Relaxed crystal structures

SrAl3 (P63/mmc), relaxed in r2SCAN:
{"group": "P6_3/mmc", "cell": {"a": 5.779, "c": 18.229}, "sites": [["Sr", "2c", "1/3", "2/3", 0.25], ["Sr", "4f", "1/3", "2/3", 0.0374], ["Al", "2a", 0, 0, 0], ["Al", "2b", 0, 0, 0.25], ["Al", "2d", "1/3", "2/3", 0.75], ["Al", "12k", 0.1686, 0.3372, 0.63]]}

AcAl3 (P63/mmc), relaxed in r2SCAN:
{"group": "P6_3/mmc", "cell": {"a": 7.025, "c": 4.576}, "sites": [["Ac", "2c", "1/3", "2/3", 0.25], ["Al", "6h", 0.8694, 0.7388, 0.25]]}
